Relaxed point defects in DyNiPt3Al5 (Cm)

Each is one defect in a periodic cell, named by the atoms that it adds and removes. Nearby atoms may have rearranged, and its site needn't be the most stable one. Unless it was free, the lattice is the bulk crystal's, which may come from another functional.

One interstitial H atom (Al5DyHNiPt3), relaxed in r2SCAN with the lattice free:
11
Lattice="-0.0025 -8.9919 0.9802 -2.6651 13.488 -1.4793 0.0226 0.7714 -6.805" pbc="T T T"
Dy -0.024 0.661 -6.551
Pt -0.025 -2.426 -6.008
Pt -0.025 -5.298 -5.764
Al -1.354 3.141 -4.597
Al -1.376 -1.355 -4.108
Al -0.033 -3.62 -3.752
Pt -0.036 -8.104 -2.585
Al -1.338 6.484 -2.303
Al -1.407 1.989 -1.813
Ni -0.035 -4.789 -1.619
H -0.039 -1.356 -1.6
